Relaxed surfaces of Se2Ta (R-3m)

Miller indices refer to the conventional cell with roughly a = 3.5 Å, c = 19.2 Å. A slab's termination, or an adsorbate's site, needn't be the most stable one. Unless it was free, the lattice is the bulk crystal's, which may come from another functional.

A (0001) slab (4 Se and 2 Ta atoms), relaxed in r2SCAN+rVV10:
6
Lattice="3.4807 0 0 -1.7404 3.0144 0 0 0 24.6128" pbc="T T F"
Se 0 0 7.448
Ta 0 2.01 9.084
Se 1.74 1.005 10.716
Se 0 2.01 13.897
Ta 1.74 1.005 15.529
Se 0 0 17.165
